Relaxed structures: Ca2RhPt3

In Ca2RhPt3, one Pt atom in 12 was replaced by Ir or Au. All runs used one cell of 24 atoms, in which the atoms and the lattice relaxed.

Ca2RhPt3 (R-3m), relaxed in SOGGA (VASP):
{"group": "R-3m", "cell": {"a": 5.336, "c": 13.012}, "sites": [["Ca", "6c", 0, 0, 0.3743], ["Pt", "9d", 0, 0.5, 0.5], ["Rh", "3a", 0, 0, 0]]}

Ca2RhPt3 (R-3m), relaxed in r2SCAN+D3(BJ) (our DFT code):
{"group": "R-3m", "cell": {"a": 5.359, "c": 13.059}, "sites": [["Ca", "6c", 0, 0, 0.3743], ["Pt", "9d", 0, 0.5, 0.5], ["Rh", "3a", 0, 0, 0]]}

Ir substituting for Pt in Ca2RhPt3 (R-3m), 1 in 12, relaxed in r2SCAN (our DFT code):
{"group": "C2/m", "cell": {"a": 10.728, "b": 10.763, "c": 7.601, "beta": 90.13}, "sites": [["Ca", "4i", 0.1244, 0.5, 0.3749], ["Ca", "4i", 0.1253, 0, 0.3732], ["Ca", "8j", 0.1259, 0.2497, 0.1261], ["Ir", "2b", 0, 0.5, 0], ["Pt", "2a", 0, 0, 0], ["Pt", "4f", 0.25, 0.25, 0.5], ["Pt", "8j", 0.1212, 0.3744, 0.7534], ["Pt", "8j", 0.1251, 0.1249, 0.7498], ["Rh", "4h", 0, 0.2498, 0.5], ["Rh", "4i", 0.2456, 0.5, 0.0052]]}

Ir substituting for Pt in Ca2RhPt3 (R-3m), 1 in 12, relaxed in PBEsol (our DFT code):
{"group": "C2/m", "cell": {"a": 10.661, "b": 10.697, "c": 7.554, "beta": 90.12}, "sites": [["Ca", "4i", 0.1244, 0.5, 0.3749], ["Ca", "4i", 0.1253, 0, 0.3731], ["Ca", "8j", 0.1259, 0.2497, 0.1261], ["Ir", "2b", 0, 0.5, 0], ["Pt", "2a", 0, 0, 0], ["Pt", "4f", 0.25, 0.25, 0.5], ["Pt", "8j", 0.1214, 0.3745, 0.7532], ["Pt", "8j", 0.1251, 0.1249, 0.7498], ["Rh", "4h", 0, 0.2499, 0.5], ["Rh", "4i", 0.2459, 0.5, 0.0048]]}

Ir substituting for Pt in Ca2RhPt3 (R-3m), 1 in 12, relaxed in SOGGA (VASP):
{"group": "C2/m", "cell": {"a": 10.628, "b": 10.662, "c": 7.53, "beta": 90.12}, "sites": [["Ca", "4i", 0.1245, 0.5, 0.375], ["Ca", "4i", 0.1253, 0, 0.3731], ["Ca", "8j", 0.1259, 0.2496, 0.1261], ["Ir", "2b", 0, 0.5, 0], ["Pt", "2a", 0, 0, 0], ["Pt", "4f", 0.25, 0.25, 0.5], ["Pt", "8j", 0.1215, 0.3744, 0.753], ["Pt", "8j", 0.1251, 0.1249, 0.7498], ["Rh", "4h", 0, 0.2499, 0.5], ["Rh", "4i", 0.2461, 0.5, 0.0047]]}

Ir substituting for Pt in Ca2RhPt3 (R-3m), 1 in 12, relaxed in r2SCAN+D3(BJ) (our DFT code):
{"group": "C2/m", "cell": {"a": 10.67, "b": 10.706, "c": 7.56, "beta": 90.15}, "sites": [["Ca", "4i", 0.1245, 0.5, 0.375], ["Ca", "4i", 0.1253, 0, 0.3731], ["Ca", "8j", 0.1259, 0.2497, 0.1261], ["Ir", "2b", 0, 0.5, 0], ["Pt", "2a", 0, 0, 0], ["Pt", "4f", 0.25, 0.25, 0.5], ["Pt", "8j", 0.1214, 0.3745, 0.7533], ["Pt", "8j", 0.1251, 0.1249, 0.7498], ["Rh", "4h", 0, 0.2498, 0.5], ["Rh", "4i", 0.2458, 0.5, 0.005]]}

Ir substituting for Pt in Ca2RhPt3 (R-3m), 1 in 12, relaxed in HSE06 (our DFT code):
{"group": "C2/m", "cell": {"a": 10.74, "b": 10.746, "c": 7.599, "beta": 90.01}, "sites": [["Ca", "4i", 0.1244, 0, 0.625], ["Ca", "4i", 0.1253, 0.5, 0.6266], ["Ca", "8j", 0.1259, 0.2502, 0.874], ["Ir", "2a", 0, 0, 0], ["Pt", "2b", 0, 0.5, 0], ["Pt", "4f", 0.25, 0.25, 0.5], ["Pt", "8j", 0.1206, 0.1256, 0.2461], ["Pt", "8j", 0.1253, 0.375, 0.25], ["Rh", "4h", 0, 0.2502, 0.5], ["Rh", "4i", 0.2446, 0, 0.9942]]}

Au substituting for Pt in Ca2RhPt3 (R-3m), 1 in 12, relaxed in r2SCAN (our DFT code):
{"group": "C2/m", "cell": {"a": 10.756, "b": 10.804, "c": 7.633, "beta": 90.3}, "sites": [["Au", "2b", 0, 0.5, 0], ["Ca", "4i", 0.1227, 0, 0.376], ["Ca", "4i", 0.1253, 0.5, 0.3767], ["Ca", "8j", 0.1263, 0.2482, 0.1269], ["Pt", "2a", 0, 0, 0], ["Pt", "4f", 0.25, 0.25, 0.5], ["Pt", "8j", 0.1249, 0.1251, 0.7502], ["Pt", "8j", 0.1276, 0.3751, 0.7473], ["Rh", "4h", 0, 0.2499, 0.5], ["Rh", "4i", 0.2471, 0, 0.0037]]}

Au substituting for Pt in Ca2RhPt3 (R-3m), 1 in 12, relaxed in PBEsol (our DFT code):
{"group": "C2/m", "cell": {"a": 10.689, "b": 10.734, "c": 7.583, "beta": 90.29}, "sites": [["Au", "2b", 0, 0.5, 0], ["Ca", "4i", 0.1227, 0, 0.3759], ["Ca", "4i", 0.1252, 0.5, 0.3764], ["Ca", "8j", 0.1263, 0.2484, 0.1269], ["Pt", "2a", 0, 0, 0], ["Pt", "4f", 0.25, 0.25, 0.5], ["Pt", "8j", 0.125, 0.1251, 0.7503], ["Pt", "8j", 0.1277, 0.3751, 0.7474], ["Rh", "4h", 0, 0.2499, 0.5], ["Rh", "4i", 0.2471, 0, 0.0036]]}

Au substituting for Pt in Ca2RhPt3 (R-3m), 1 in 12, relaxed in SOGGA (VASP):
{"group": "C2/m", "cell": {"a": 10.656, "b": 10.698, "c": 7.557, "beta": 90.27}, "sites": [["Au", "2b", 0, 0.5, 0], ["Ca", "4i", 0.1228, 0, 0.376], ["Ca", "4i", 0.1252, 0.5, 0.3763], ["Ca", "8j", 0.1262, 0.2485, 0.1268], ["Pt", "2a", 0, 0, 0], ["Pt", "4f", 0.25, 0.25, 0.5], ["Pt", "8j", 0.125, 0.1251, 0.7503], ["Pt", "8j", 0.1277, 0.3751, 0.7474], ["Rh", "4h", 0, 0.2499, 0.5], ["Rh", "4i", 0.2471, 0, 0.0036]]}

Au substituting for Pt in Ca2RhPt3 (R-3m), 1 in 12, relaxed in r2SCAN+D3(BJ) (our DFT code):
{"group": "C2/m", "cell": {"a": 10.694, "b": 10.748, "c": 7.591, "beta": 90.33}, "sites": [["Au", "2b", 0, 0.5, 0], ["Ca", "4i", 0.1228, 0, 0.376], ["Ca", "4i", 0.1252, 0.5, 0.3765], ["Ca", "8j", 0.1263, 0.2483, 0.1269], ["Pt", "2a", 0, 0, 0], ["Pt", "4f", 0.25, 0.25, 0.5], ["Pt", "8j", 0.1249, 0.1251, 0.7503], ["Pt", "8j", 0.1275, 0.3751, 0.7475], ["Rh", "4h", 0, 0.2499, 0.5], ["Rh", "4i", 0.2473, 0, 0.0036]]}

Au substituting for Pt in Ca2RhPt3 (R-3m), 1 in 12, relaxed in HSE06 (our DFT code):
{"group": "C2/m", "cell": {"a": 10.768, "b": 10.796, "c": 7.636, "beta": 90.14}, "sites": [["Au", "2b", 0, 0.5, 0], ["Ca", "4i", 0.1228, 0, 0.3761], ["Ca", "4i", 0.1255, 0.5, 0.377], ["Ca", "8j", 0.1264, 0.248, 0.127], ["Pt", "2a", 0, 0, 0], ["Pt", "4f", 0.25, 0.25, 0.5], ["Pt", "8j", 0.125, 0.1251, 0.7502], ["Pt", "8j", 0.1275, 0.3751, 0.7474], ["Rh", "4h", 0, 0.25, 0.5], ["Rh", "4i", 0.2469, 0, 0.0039]]}
